Relaxed structures from a DFT study of Mo(C2H5)Cl3 adsorbed on Mo(110)

They can include metastable forms and reference structures, such as a clean host or a free molecule. Learned potentials proposed many of the starting structures, and made any amorphous part.

A slab (C2Cl3H5Mo65), relaxed in rev-vdW-DF2 with the first 32 atoms held:
75
Lattice="10.9074 0 0 -3.6358 10.2836 0 0 0 25" pbc="T T F"
Mo 0 0 6
Mo 2.727 0 6
Mo 5.454 0 6
Mo 8.181 0 6
Mo -0.909 2.571 6
Mo 1.818 2.571 6
Mo 4.545 2.571 6
Mo 7.272 2.571 6
Mo -1.818 5.142 6
Mo 0.909 5.142 6
Mo 3.636 5.142 6
Mo 6.363 5.142 6
Mo -2.727 7.713 6
Mo 0 7.713 6
Mo 2.727 7.713 6
Mo 5.454 7.713 6
Mo 0.909 1.285 8.226
Mo 3.636 1.285 8.226
Mo 6.363 1.285 8.226
Mo 9.089 1.285 8.226
Mo 0 3.856 8.226
Mo 2.727 3.856 8.226
Mo 5.454 3.856 8.226
Mo 8.181 3.856 8.226
Mo -0.909 6.427 8.226
Mo 1.818 6.427 8.226
Mo 4.545 6.427 8.226
Mo 7.272 6.427 8.226
Mo -1.818 8.998 8.226
Mo 0.909 8.998 8.226
Mo 3.636 8.998 8.226
Mo 6.363 8.998 8.226
Mo 8.211 0.027 10.437
Mo 0.894 5.121 10.444
Mo 2.72 7.703 10.45
Mo -0.001 0.001 10.475
Mo -0.907 2.592 10.463
Mo 1.828 2.562 10.459
Mo 4.544 2.574 10.455
Mo 7.272 2.57 10.465
Mo 9.076 5.148 10.459
Mo 3.606 5.153 10.479
Mo 6.351 5.15 10.462
Mo -2.725 7.713 10.455
Mo 0.021 7.694 10.482
Mo 5.442 7.722 10.483
Mo -0.901 10.272 10.458
Mo 1.828 10.276 10.47
Mo 0.94 1.278 12.589
Mo 3.635 1.294 12.603
Mo 6.315 1.339 12.585
Mo 9.042 1.308 12.622
Mo -0.012 3.83 12.557
Mo 2.727 3.826 12.593
Mo 8.171 3.841 12.612
Mo 5.453 3.859 12.598
Mo -0.962 6.43 12.581
Mo 7.265 6.428 12.604
Mo -1.809 9.011 12.609
Mo 3.631 9.029 12.618
Mo 6.445 8.962 12.626
Mo 4.584 6.388 12.703
Mo 0.89 9.048 12.691
Mo 1.824 6.413 12.765
H 0.706 5.704 14.262
Cl 5.146 9.869 14.574
Mo 2.821 7.794 14.678
C 1.297 6.294 15.094
Cl 4.765 6.506 15.218
Cl 1.073 9.397 15.202
H 0.476 6.879 15.545
H 2.529 4.543 15.578
C 1.79 5.208 16.054
H 0.945 4.588 16.401
H 2.264 5.646 16.947

A slab (C2Cl3H5Mo65), relaxed in rev-vdW-DF2 with the first 32 atoms held:
75
Lattice="10.9074 0 0 -3.6358 10.2836 0 0 0 25" pbc="T T F"
Mo 0 0 6
Mo 2.727 0 6
Mo 5.454 0 6
Mo 8.181 0 6
Mo -0.909 2.571 6
Mo 1.818 2.571 6
Mo 4.545 2.571 6
Mo 7.272 2.571 6
Mo -1.818 5.142 6
Mo 0.909 5.142 6
Mo 3.636 5.142 6
Mo 6.363 5.142 6
Mo -2.727 7.713 6
Mo 0 7.713 6
Mo 2.727 7.713 6
Mo 5.454 7.713 6
Mo 0.909 1.285 8.226
Mo 3.636 1.285 8.226
Mo 6.363 1.285 8.226
Mo 9.089 1.285 8.226
Mo 0 3.856 8.226
Mo 2.727 3.856 8.226
Mo 5.454 3.856 8.226
Mo 8.181 3.856 8.226
Mo -0.909 6.427 8.226
Mo 1.818 6.427 8.226
Mo 4.545 6.427 8.226
Mo 7.272 6.427 8.226
Mo -1.818 8.998 8.226
Mo 0.909 8.998 8.226
Mo 3.636 8.998 8.226
Mo 6.363 8.998 8.226
Mo -0.917 10.269 10.448
Mo 1.801 10.268 10.448
Mo 8.16 0.007 10.478
Mo 10.9 0.005 10.458
Mo 4.55 2.542 10.466
Mo 1.828 2.565 10.469
Mo 7.269 2.574 10.476
Mo 9.994 2.577 10.475
Mo 0.922 5.137 10.464
Mo 3.625 5.149 10.459
Mo -1.806 5.154 10.453
Mo 6.383 5.158 10.454
Mo -2.716 7.723 10.453
Mo 0.004 7.705 10.47
Mo 2.733 7.701 10.459
Mo 5.459 7.714 10.475
Mo 3.649 1.247 12.648
Mo 0.919 1.267 12.589
Mo 9.174 1.273 12.645
Mo 0.055 3.843 12.602
Mo 5.448 3.897 12.555
Mo -0.918 6.435 12.587
Mo 1.842 6.41 12.618
Mo 7.317 6.407 12.639
Mo 4.498 6.475 12.649
Mo -1.817 9.001 12.6
Mo 0.902 8.992 12.569
Mo 3.658 8.952 12.609
Mo 6.36 9.044 12.6
Mo 6.346 1.244 12.736
Mo 2.67 3.885 12.655
Mo 8.152 3.879 12.673
Mo 6.567 2.848 14.608
Cl 3.924 2.84 14.699
Cl 5.877 5.651 14.672
Cl 9.052 2.9 14.841
H 2.594 10.161 14.782
C 6.79 0.745 15.205
H 7.839 0.445 15.343
C 6.144 1.174 16.523
H 5.073 0.943 16.575
H 6.233 2.288 16.726
H 6.658 0.728 17.388

A slab (C2Cl3H5Mo65), relaxed in rev-vdW-DF2 with the first 32 atoms held:
75
Lattice="10.9074 0 0 -3.6358 10.2836 0 0 0 25" pbc="T T F"
Mo 0 0 6
Mo 2.727 0 6
Mo 5.454 0 6
Mo 8.181 0 6
Mo -0.909 2.571 6
Mo 1.818 2.571 6
Mo 4.545 2.571 6
Mo 7.272 2.571 6
Mo -1.818 5.142 6
Mo 0.909 5.142 6
Mo 3.636 5.142 6
Mo 6.363 5.142 6
Mo -2.727 7.713 6
Mo 0 7.713 6
Mo 2.727 7.713 6
Mo 5.454 7.713 6
Mo 0.909 1.285 8.226
Mo 3.636 1.285 8.226
Mo 6.363 1.285 8.226
Mo 9.089 1.285 8.226
Mo 0 3.856 8.226
Mo 2.727 3.856 8.226
Mo 5.454 3.856 8.226
Mo 8.181 3.856 8.226
Mo -0.909 6.427 8.226
Mo 1.818 6.427 8.226
Mo 4.545 6.427 8.226
Mo 7.272 6.427 8.226
Mo -1.818 8.998 8.226
Mo 0.909 8.998 8.226
Mo 3.636 8.998 8.226
Mo 6.363 8.998 8.226
Mo 1.83 2.551 10.449
Mo 6.374 5.16 10.443
Mo 8.164 0.006 10.465
Mo -0.892 2.559 10.475
Mo 4.552 2.599 10.452
Mo 7.265 2.577 10.47
Mo -1.817 5.141 10.451
Mo 0.92 5.143 10.473
Mo 3.642 5.159 10.458
Mo 0.001 7.711 10.486
Mo 2.718 7.72 10.466
Mo 5.448 7.718 10.476
Mo 8.172 7.706 10.458
Mo -0.936 10.278 10.469
Mo 1.827 10.271 10.459
Mo 7.259 10.268 10.459
Mo 3.652 1.26 12.539
Mo 9.039 1.288 12.589
Mo -0.04 3.871 12.57
Mo 5.466 3.883 12.639
Mo 8.194 3.875 12.588
Mo -0.912 6.403 12.594
Mo 4.563 6.432 12.565
Mo 7.282 6.435 12.6
Mo -1.868 9.023 12.641
Mo 3.605 9.024 12.619
Mo 6.371 9.008 12.592
Mo 6.404 1.27 12.663
Mo 2.758 3.859 12.652
Mo 1.768 6.434 12.679
Mo 0.976 8.935 12.665
Mo 0.898 1.3 12.785
H -0.178 1.083 14.496
Mo 2.568 2.209 14.609
Cl -0.4 9.887 14.674
Cl 5.279 2.416 14.753
Cl 2.274 4.697 15.005
C 0.556 1.66 15.199
H -0.61 3.521 15.23
H 0.814 0.831 15.894
C -0.298 2.707 15.913
H 9.687 2.269 16.331
H 0.259 3.179 16.738

A slab (C2Cl3H5Mo65), relaxed in rev-vdW-DF2 with the first 32 atoms held:
75
Lattice="10.9074 0 0 -3.6358 10.2836 0 0 0 25" pbc="T T F"
Mo 0 0 6
Mo 2.727 0 6
Mo 5.454 0 6
Mo 8.181 0 6
Mo -0.909 2.571 6
Mo 1.818 2.571 6
Mo 4.545 2.571 6
Mo 7.272 2.571 6
Mo -1.818 5.142 6
Mo 0.909 5.142 6
Mo 3.636 5.142 6
Mo 6.363 5.142 6
Mo -2.727 7.713 6
Mo 0 7.713 6
Mo 2.727 7.713 6
Mo 5.454 7.713 6
Mo 0.909 1.285 8.226
Mo 3.636 1.285 8.226
Mo 6.363 1.285 8.226
Mo 9.089 1.285 8.226
Mo 0 3.856 8.226
Mo 2.727 3.856 8.226
Mo 5.454 3.856 8.226
Mo 8.181 3.856 8.226
Mo -0.909 6.427 8.226
Mo 1.818 6.427 8.226
Mo 4.545 6.427 8.226
Mo 7.272 6.427 8.226
Mo -1.818 8.998 8.226
Mo 0.909 8.998 8.226
Mo 3.636 8.998 8.226
Mo 6.363 8.998 8.226
Mo 4.538 10.267 10.447
Mo 5.442 0.002 10.453
Mo -0.89 2.585 10.465
Mo 1.825 2.583 10.452
Mo 4.555 2.57 10.453
Mo 7.262 2.577 10.462
Mo -1.806 5.138 10.479
Mo 3.641 5.145 10.47
Mo 6.371 5.143 10.462
Mo 0.906 5.152 10.457
Mo -0.008 7.71 10.46
Mo 2.722 7.709 10.468
Mo 5.454 7.702 10.454
Mo 8.166 7.716 10.484
Mo -0.898 10.277 10.459
Mo 7.254 10.275 10.466
Mo 0.917 1.286 12.574
Mo 3.693 1.253 12.634
Mo 6.285 1.321 12.64
Mo 9.049 1.27 12.587
Mo 2.73 3.873 12.565
Mo 5.416 3.891 12.613
Mo 8.106 3.881 12.622
Mo -0.898 6.423 12.619
Mo 1.818 6.437 12.599
Mo 4.557 6.429 12.599
Mo 7.262 6.429 12.608
Mo -1.727 8.954 12.626
Mo 0.942 8.964 12.609
Mo 3.636 8.979 12.564
Mo -0.005 3.88 12.735
Mo 6.36 9.01 12.766
Mo 10.41 1.112 14.604
Cl 2.011 0.391 14.686
Cl 7.956 2.071 14.704
H 6.47 8.329 14.653
Cl 0.136 3.447 15.211
H 4.085 9.288 15.23
C 6.283 9.334 15.207
C 4.939 9.181 15.925
H 7.115 9.249 15.94
H 4.842 8.195 16.411
H 4.811 9.951 16.703

A slab (C2Cl3H5Mo65), relaxed in rev-vdW-DF2 with the first 32 atoms held:
75
Lattice="10.9074 0 0 -3.6358 10.2836 0 0 0 25" pbc="T T F"
Mo 0 0 6
Mo 2.727 0 6
Mo 5.454 0 6
Mo 8.181 0 6
Mo -0.909 2.571 6
Mo 1.818 2.571 6
Mo 4.545 2.571 6
Mo 7.272 2.571 6
Mo -1.818 5.142 6
Mo 0.909 5.142 6
Mo 3.636 5.142 6
Mo 6.363 5.142 6
Mo -2.727 7.713 6
Mo 0 7.713 6
Mo 2.727 7.713 6
Mo 5.454 7.713 6
Mo 0.909 1.285 8.226
Mo 3.636 1.285 8.226
Mo 6.363 1.285 8.226
Mo 9.089 1.285 8.226
Mo 0 3.856 8.226
Mo 2.727 3.856 8.226
Mo 5.454 3.856 8.226
Mo 8.181 3.856 8.226
Mo -0.909 6.427 8.226
Mo 1.818 6.427 8.226
Mo 4.545 6.427 8.226
Mo 7.272 6.427 8.226
Mo -1.818 8.998 8.226
Mo 0.909 8.998 8.226
Mo 3.636 8.998 8.226
Mo 6.363 8.998 8.226
Mo 8.164 0.004 10.461
Mo -0.895 2.554 10.48
Mo 1.823 2.568 10.469
Mo 4.555 2.596 10.452
Mo 7.27 2.577 10.474
Mo -1.811 5.137 10.458
Mo 0.915 5.14 10.475
Mo 3.644 5.158 10.454
Mo 6.37 5.156 10.452
Mo -0.007 7.719 10.469
Mo 2.718 7.723 10.465
Mo 5.447 7.717 10.472
Mo 8.172 7.702 10.45
Mo -0.938 10.281 10.466
Mo 1.829 10.273 10.455
Mo 7.262 10.266 10.453
Mo 3.672 1.276 12.542
Mo 9.029 1.295 12.603
Mo -0.04 3.933 12.644
Mo 5.426 3.894 12.644
Mo 8.222 3.873 12.6
Mo -0.93 6.43 12.593
Mo 4.558 6.419 12.585
Mo 7.272 6.433 12.601
Mo 1.783 6.466 12.608
Mo -1.849 8.995 12.643
Mo 3.609 9.017 12.616
Mo 6.358 8.993 12.57
Mo 6.412 1.267 12.654
Mo 2.759 3.826 12.664
Mo 0.959 8.951 12.658
Mo 0.876 1.265 12.756
H -0.275 0.818 14.427
Mo 2.415 2.024 14.614
Cl 5.203 2.334 14.7
Cl -0.421 9.809 14.711
Cl 1.559 4.381 14.815
C 0.44 1.311 15.2
H -0.895 3.02 15.518
H 0.753 0.404 15.757
C -0.438 2.196 16.085
H 9.65 1.611 16.537
H 0.144 2.638 16.911
